Relaxed structures: Pm-3n Mo3Ge(100) on P2/c ScNbO4(010)

1 cell of Mo3Ge(100) on 1 of ScNbO4(010), with [001] along [100]; the film is strained by +3.4% and −2.5% in the plane and −0.1% along its normal. The learned potential PET-MAD placed the film on the substrate, for up to three pairs of terminations. DFT then relaxed up to 6 Å on each side of the interface, with the rest of the substrate held and the rest of the film rigid, and the same atoms of each slab alone.

The interface (5 Ge, 15 Mo, 8 Nb, 32 O and 8 Sc atoms), relaxed in r2SCAN+rVV10:
68
Lattice="4.8177 0 0 0.1017 5.0879 0 0 0 48" pbc="T T F"
O 3.614 2.811 7.063
O 1.344 4.837 7.062
Sc 4.837 1.281 7.715
Nb 2.477 3.823 8.123
O 3.496 0.254 8.698
O 1.362 2.305 8.703
O 3.542 2.808 9.835
O 1.423 4.832 9.835
Nb 2.436 1.275 10.342
Sc 0.078 3.816 11.03
O 3.683 0.456 11.471
O 1.183 2.088 11.471
O 3.739 3.017 12.724
O 1.231 4.614 12.724
Sc 0.025 1.272 13.118
Nb 2.485 3.816 13.874
O 3.47 0.313 14.322
O 1.399 2.231 14.322
O 3.521 2.857 15.513
O 1.45 4.775 15.513
Nb 2.434 1.272 15.96
Sc 0.076 3.816 16.716
O 3.688 0.473 17.111
O 1.181 2.071 17.111
O 3.739 3.017 18.396
O 1.231 4.614 18.396
Sc 0.025 1.272 18.791
Nb 2.485 3.816 19.547
O 3.47 0.313 19.994
O 1.399 2.231 19.994
O 3.521 2.857 21.186
O 1.45 4.775 21.186
Nb 2.434 1.272 21.633
Sc 0.076 3.816 22.389
O 3.688 0.473 22.783
O 1.181 2.071 22.783
O 3.742 3.015 24.07
O 1.225 4.614 24.067
Sc 0.028 1.272 24.454
Nb 2.49 3.824 25.215
O 3.458 0.327 25.637
O 1.389 2.237 25.665
O 3.515 2.89 26.879
O 1.44 4.769 26.866
Nb 2.418 1.285 27.289
Sc 0.088 3.813 28.022
O 3.712 0.442 28.373
O 1.206 2.131 28.473
Mo 4.775 1.251 30.04
Ge 4.721 3.795 31.024
Mo 2.3 2.531 31.222
Mo 2.347 5.082 31.264
Mo 4.69 1.255 32.426
Ge 2.28 1.259 33.638
Mo 1.123 3.8 33.597
Mo 3.539 3.794 33.598
Mo 4.69 1.259 34.88
Mo 2.308 2.53 36.08
Ge 4.741 3.8 36.08
Mo 2.357 5.071 36.082
Mo 4.692 1.255 37.35
Ge 2.284 1.255 38.433
Mo 1.12 3.793 38.491
Mo 3.543 3.803 38.493
Mo 4.695 1.254 39.918
Mo 2.312 2.538 40.702
Mo 2.361 5.057 40.702
Ge 4.745 3.797 40.921

The strained slab of Pm-3n Mo3Ge(100) alone (5 Ge and 15 Mo atoms), relaxed in r2SCAN+rVV10:
20
Lattice="4.8177 0 0 0.1017 5.0879 0 0 0 24" pbc="T T F"
Mo 4.7 1.264 6.594
Ge 4.764 3.808 7.396
Mo 2.275 0.014 7.701
Mo 2.331 2.509 7.699
Mo 4.711 1.261 8.884
Ge 2.303 1.263 10.113
Mo 1.145 3.805 10.059
Mo 3.561 3.808 10.059
Mo 4.712 1.262 11.371
Mo 2.329 2.536 12.551
Ge 4.762 3.805 12.55
Mo 2.377 5.077 12.552
Mo 4.713 1.26 13.821
Ge 2.305 1.26 14.904
Mo 1.141 3.799 14.962
Mo 3.564 3.808 14.964
Mo 4.716 1.26 16.389
Mo 2.333 2.544 17.172
Mo 2.382 5.062 17.173
Ge 4.766 3.803 17.392

The interface (5 Ge, 15 Mo, 8 Nb, 32 O and 8 Sc atoms), relaxed in r2SCAN+rVV10:
68
Lattice="4.8177 0 0 0.1017 5.0879 0 0 0 48" pbc="T T F"
O 3.614 2.811 6.935
O 1.344 4.837 6.934
Sc 4.837 1.281 7.587
Nb 2.477 3.823 7.996
O 3.496 0.254 8.57
O 1.362 2.305 8.575
O 3.542 2.808 9.708
O 1.423 4.832 9.707
Nb 2.436 1.275 10.214
Sc 0.078 3.816 10.902
O 3.683 0.456 11.343
O 1.183 2.088 11.344
O 3.739 3.017 12.596
O 1.231 4.614 12.596
Sc 0.025 1.272 12.991
Nb 2.485 3.816 13.747
O 3.47 0.313 14.194
O 1.399 2.231 14.194
O 3.521 2.857 15.385
O 1.45 4.775 15.385
Nb 2.434 1.272 15.832
Sc 0.076 3.816 16.588
O 3.688 0.473 16.983
O 1.181 2.071 16.983
O 3.739 3.017 18.268
O 1.231 4.614 18.268
Sc 0.025 1.272 18.663
Nb 2.485 3.816 19.419
O 3.47 0.313 19.866
O 1.399 2.231 19.866
O 3.521 2.857 21.058
O 1.45 4.775 21.058
Nb 2.434 1.272 21.505
Sc 0.076 3.816 22.261
O 3.688 0.473 22.656
O 1.181 2.071 22.656
O 3.748 3.017 23.946
O 1.222 4.615 23.947
Sc 0.025 1.272 24.328
Nb 2.486 3.816 25.088
O 3.461 0.324 25.519
O 1.408 2.221 25.518
O 3.488 2.896 26.763
O 1.479 4.738 26.763
Nb 2.432 1.272 27.175
Sc 4.892 3.817 27.885
O 3.853 0.492 28.174
O 1.015 2.058 28.173
Mo 3.556 1.198 30.163
Mo 1.306 1.346 30.163
Ge 2.482 3.816 30.213
Mo 4.891 3.816 31.134
Ge 4.84 1.272 32.526
Mo 2.413 0.01 32.589
Mo 2.448 2.535 32.59
Mo 4.89 3.816 33.68
Mo 1.224 1.269 34.988
Mo 3.636 1.276 34.988
Ge 2.482 3.816 34.99
Mo 4.89 3.817 36.202
Ge 4.84 1.274 37.411
Mo 2.457 2.57 37.467
Mo 2.506 5.062 37.462
Mo 4.892 3.819 38.685
Mo 1.228 1.3 39.802
Mo 3.632 1.272 39.809
Ge 2.479 3.836 40.226
Mo 4.883 3.776 40.992

The strained slab of Pm-3n Mo3Ge(100) alone (5 Ge and 15 Mo atoms), relaxed in r2SCAN+rVV10:
20
Lattice="4.8177 0 0 0.1017 5.0879 0 0 0 24" pbc="T T F"
Ge 2.482 3.821 6.485
Mo 1.251 1.282 6.734
Mo 3.611 1.272 6.734
Mo 4.891 3.822 7.547
Ge 4.84 1.278 9.03
Mo 2.455 2.563 8.983
Mo 2.509 5.082 8.983
Mo 4.891 3.821 10.125
Mo 1.225 1.275 11.418
Mo 3.636 1.281 11.418
Ge 2.482 3.821 11.42
Mo 4.89 3.823 12.631
Ge 4.84 1.279 13.841
Mo 2.457 2.575 13.896
Mo 2.507 5.068 13.892
Mo 4.892 3.825 15.115
Mo 1.228 1.306 16.232
Mo 3.633 1.277 16.239
Ge 2.479 3.842 16.655
Mo 4.883 3.782 17.421
